Relaxed structures: Pnnm RuP2(101) on P42/nmc ZrO2(001)

2 cells of RuP2(101) on 5 of ZrO2(001), with [1-1-1] along [120]; the film is strained by −3.1% and −3.5% in the plane and +0.8% along its normal. The learned potential PET-MAD placed the film on the substrate, for up to three pairs of terminations. DFT then relaxed up to 6 Å on each side of the interface, with the rest of the substrate held and the rest of the film rigid, and the same atoms of each slab alone.

The interface (70 O, 72 P, 36 Ru and 35 Zr atoms), relaxed in r2SCAN+rVV10:
213
Lattice="3.5958 7.1917 0 -7.1917 3.5958 0 0 0 53.76" pbc="T T F"
O -5.412 3.603 6.761
O -1.817 3.603 6.761
O 1.779 3.603 6.761
O -1.817 7.199 6.761
O 1.779 7.199 6.761
Zr -1.815 1.804 7.709
Zr -5.41 5.4 7.709
Zr -1.815 5.4 7.709
Zr 1.781 5.4 7.709
Zr -1.815 8.995 7.709
O -3.612 1.808 8.646
O -0.016 1.808 8.646
O -3.612 5.404 8.646
O -0.016 5.404 8.646
O -3.612 9 8.646
O -5.41 3.605 9.378
O -1.815 3.605 9.378
O 1.781 3.605 9.378
O -1.815 7.201 9.378
O 1.781 7.201 9.378
Zr -3.615 3.597 10.349
Zr -0.019 3.597 10.349
Zr -3.615 7.193 10.349
Zr -0.019 7.193 10.349
Zr 3.577 7.193 10.349
O -0.006 1.799 11.354
O -3.602 5.395 11.354
O -0.006 5.395 11.354
O -3.602 8.991 11.354
O -0.006 8.991 11.354
O -5.395 3.596 11.958
O -1.799 3.596 11.958
O 1.796 3.596 11.958
O -1.8 7.192 11.958
O 1.796 7.192 11.958
Zr -1.798 1.798 12.968
Zr -5.394 5.394 12.968
Zr -1.798 5.394 12.968
Zr 1.798 5.394 12.968
Zr -1.798 8.99 12.968
O -3.596 1.798 14.009
O 0 1.798 14.009
O -3.596 5.394 14.009
O 0 5.394 14.009
O -3.596 8.99 14.009
O -5.394 3.596 14.528
O -1.798 3.596 14.528
O 1.798 3.596 14.528
O -1.798 7.192 14.528
O 1.798 7.192 14.528
Zr 0 0 15.569
Zr -3.596 3.596 15.569
Zr 0 3.596 15.569
Zr -3.596 7.192 15.569
Zr 0 7.192 15.569
O -3.596 1.798 16.61
O 0 1.798 16.61
O -3.596 5.394 16.61
O 0 5.394 16.61
O -3.596 8.99 16.61
O -5.394 3.596 17.128
O -1.798 3.596 17.128
O 1.798 3.596 17.128
O -1.798 7.192 17.128
O 1.798 7.192 17.128
Zr -1.798 1.798 18.169
Zr -5.394 5.394 18.169
Zr -1.798 5.394 18.169
Zr 1.798 5.394 18.169
Zr -1.798 8.99 18.169
O -3.596 1.809 19.189
O -0.003 1.802 19.197
O -3.598 5.402 19.204
O 0.002 5.397 19.191
O -3.594 8.97 19.191
O -1.807 3.611 19.748
O -1.793 7.188 19.731
O 1.794 7.197 19.73
O -5.416 3.606 19.759
O 1.794 3.591 19.818
Zr -0.034 0.044 20.782
Zr -3.606 3.64 20.758
Zr -0.014 3.606 20.802
Zr -3.552 7.19 20.761
Zr 0.014 7.2 20.782
O -3.666 1.837 21.756
O -0.06 1.815 21.784
O -3.674 5.417 21.805
O 0.005 5.408 21.776
O -3.729 8.99 21.773
O -1.85 7.206 22.34
O -5.439 3.61 22.405
O -1.865 3.644 22.379
O 1.719 7.238 22.36
O 1.576 3.591 22.613
Zr 1.771 5.429 23.292
Zr -1.777 8.993 23.305
Zr -1.91 1.879 23.405
Zr -1.933 5.418 23.419
Zr -5.498 5.32 23.498
O -0.012 5.958 24.245
O -0.236 1.386 24.303
O -3.586 5.859 24.33
O -0.14 8.776 24.314
O -3.583 8.895 24.303
P -2.187 3.565 25.753
P -5.376 4.062 25.844
P -0.118 5.833 25.932
P -4.071 9.019 25.935
Ru -0.489 0.482 26.426
Ru -4.083 2.215 26.416
Ru -2.362 5.817 26.403
Ru 1.285 4.082 26.485
P 0.848 7.635 26.755
P -2.284 8.038 26.786
P -0.535 2.715 26.852
P -4.635 5.833 26.852
P -3.658 3.136 28.437
P -6.797 3.583 28.446
P 1.736 4.93 28.51
P -1.425 5.386 28.455
Ru -3.685 5.375 28.935
Ru 1.705 7.171 28.909
Ru -1.882 8.967 28.915
Ru -0.098 3.579 28.951
P -1.91 2.217 29.367
P -5.961 5.367 29.373
P -0.552 7.17 29.355
P -3.688 7.607 29.372
P -4.954 2.701 31.033
P 0.44 4.499 31.033
P -2.716 4.952 31.04
P 2.677 6.75 31.04
Ru -1.384 3.145 31.47
Ru -4.978 4.943 31.472
Ru 0.416 6.741 31.472
Ru -3.182 8.539 31.47
P -0.045 1.344 31.9
P -3.204 1.792 31.906
P -1.843 6.737 31.9
P -5.002 7.186 31.906
P -0.868 4.062 33.567
P -4.025 4.516 33.574
P 1.369 6.314 33.574
P -2.666 9.456 33.567
Ru -2.692 2.709 34.004
Ru -6.287 4.507 34.006
Ru -0.893 6.305 34.006
Ru -4.49 8.102 34.004
P -1.353 0.907 34.434
P 0.881 3.154 34.44
P -3.151 6.301 34.434
P -0.916 8.547 34.44
P -2.177 3.626 36.1
P -5.333 4.08 36.107
P 0.06 5.878 36.107
P -3.975 9.02 36.1
Ru -0.403 0.475 36.54
Ru -4.001 2.273 36.538
Ru 1.393 4.071 36.538
Ru -2.201 5.869 36.54
P -0.427 2.718 36.974
P -4.46 5.865 36.968
P 0.934 7.663 36.968
P -2.225 8.111 36.974
P -3.486 3.19 38.634
P -6.642 3.644 38.641
P 1.908 4.988 38.634
P -1.248 5.442 38.641
Ru 0.085 3.634 39.072
Ru -3.51 5.433 39.073
Ru 1.884 7.231 39.073
Ru -1.713 9.028 39.072
P -1.736 2.281 39.508
P -5.768 5.429 39.502
P -0.374 7.227 39.502
P -3.534 7.675 39.508
P -4.794 2.754 41.168
P 0.6 4.552 41.168
P -2.557 5.006 41.175
P 2.837 6.804 41.175
Ru -1.224 3.198 41.605
Ru -4.818 4.997 41.608
Ru 0.576 6.794 41.608
Ru -3.022 8.592 41.605
P 0.115 1.397 42.036
P -3.044 1.845 42.041
P -1.683 6.791 42.036
P -4.842 7.239 42.041
P -0.743 4.109 43.706
P -3.889 4.556 43.709
P 1.505 6.354 43.709
P -2.541 9.503 43.706
Ru -2.55 2.761 44.106
Ru -6.141 4.552 44.107
Ru -0.747 6.35 44.107
Ru -4.348 8.155 44.106
P -1.215 0.954 44.556
P 1.03 3.201 44.558
P -3.013 6.348 44.556
P -0.768 8.594 44.558
P -2.131 3.669 46.424
P -5.265 4.082 46.426
P 0.129 5.88 46.426
P -3.929 9.062 46.424
Ru -0.342 0.551 46.549
Ru -2.14 5.945 46.549
Ru -3.908 2.255 46.55
Ru 1.486 4.053 46.55
P -0.285 2.748 47.06
P -4.338 5.929 47.058
P 1.056 7.726 47.058
P -2.082 8.142 47.06

The strained slab of Pnnm RuP2(101) alone (72 P and 36 Ru atoms), relaxed in r2SCAN+rVV10:
108
Lattice="3.5958 7.1917 0 -7.1917 3.5958 0 0 0 34.56" pbc="T T F"
P -2.283 3.624 6.682
P -5.425 4.059 6.681
P -0.031 5.857 6.681
P -4.081 9.018 6.683
Ru -0.432 0.465 7.16
Ru -4.042 2.302 7.159
Ru 1.352 4.1 7.159
Ru -2.231 5.859 7.16
P -0.505 2.733 7.483
P -4.537 5.838 7.483
P 0.857 7.636 7.483
P -2.303 8.126 7.483
P -3.647 3.15 9.204
P -6.8 3.618 9.206
P 1.747 4.948 9.204
P -1.407 5.416 9.206
Ru -0.084 3.6 9.684
Ru -3.68 5.395 9.684
Ru 1.714 7.194 9.684
Ru -1.882 8.994 9.684
P -1.892 2.235 10.109
P -5.944 5.403 10.108
P -0.55 7.201 10.108
P -3.69 7.629 10.109
P -4.955 2.719 11.775
P 0.438 4.517 11.775
P -2.718 4.971 11.782
P 2.676 6.769 11.782
Ru -1.385 3.164 12.213
Ru -4.98 4.962 12.215
Ru 0.414 6.76 12.215
Ru -3.183 8.557 12.213
P -0.046 1.362 12.643
P -3.205 1.811 12.649
P -1.844 6.756 12.643
P -5.003 7.205 12.649
P -0.87 4.081 14.309
P -4.027 4.535 14.316
P 1.367 6.333 14.316
P -2.668 9.475 14.309
Ru -2.694 2.728 14.746
Ru -6.288 4.526 14.748
Ru -0.894 6.324 14.748
Ru -4.492 8.121 14.746
P -1.355 0.926 15.177
P 0.88 3.172 15.182
P -3.153 6.32 15.177
P -0.918 8.566 15.182
P -2.179 3.645 16.843
P -3.976 9.039 16.843
P -5.335 4.099 16.85
P 0.059 5.897 16.85
Ru -0.405 0.494 17.282
Ru -4.002 2.291 17.28
Ru 1.391 4.089 17.28
Ru -2.203 5.888 17.282
P -0.429 2.736 17.716
P -4.461 5.884 17.71
P 0.932 7.682 17.71
P -2.227 8.13 17.716
P -3.487 3.209 19.377
P -6.644 3.663 19.384
P 1.907 5.007 19.377
P -1.25 5.461 19.384
Ru 0.083 3.653 19.814
Ru -3.511 5.451 19.816
Ru 1.883 7.249 19.816
Ru -1.715 9.047 19.814
P -5.77 5.448 20.244
P -0.376 7.246 20.244
P -1.737 2.3 20.25
P -3.535 7.694 20.25
P -4.795 2.773 21.911
P 0.598 4.571 21.911
P -2.558 5.024 21.918
P 2.836 6.822 21.918
Ru -1.225 3.217 22.348
Ru -3.023 8.611 22.348
Ru -4.82 5.015 22.35
Ru 0.574 6.813 22.35
P 0.113 1.416 22.778
P -3.046 1.864 22.784
P -1.684 6.809 22.778
P -4.844 7.258 22.784
P -0.745 4.128 24.449
P -2.542 9.521 24.449
P -3.89 4.574 24.451
P 1.504 6.372 24.451
Ru -2.552 2.78 24.849
Ru -6.142 4.571 24.85
Ru -0.749 6.368 24.85
Ru -4.349 8.173 24.849
P -1.216 0.973 25.299
P 1.029 3.219 25.3
P -3.014 6.367 25.299
P -0.769 8.613 25.3
P -2.133 3.687 27.167
P -5.267 4.101 27.169
P 0.127 5.898 27.169
P -3.931 9.081 27.167
Ru -0.344 0.57 27.292
Ru -3.91 2.273 27.293
Ru 1.484 4.071 27.293
Ru -2.142 5.964 27.292
P -0.286 2.767 27.803
P -4.339 5.947 27.801
P 1.055 7.745 27.801
P -2.084 8.161 27.803
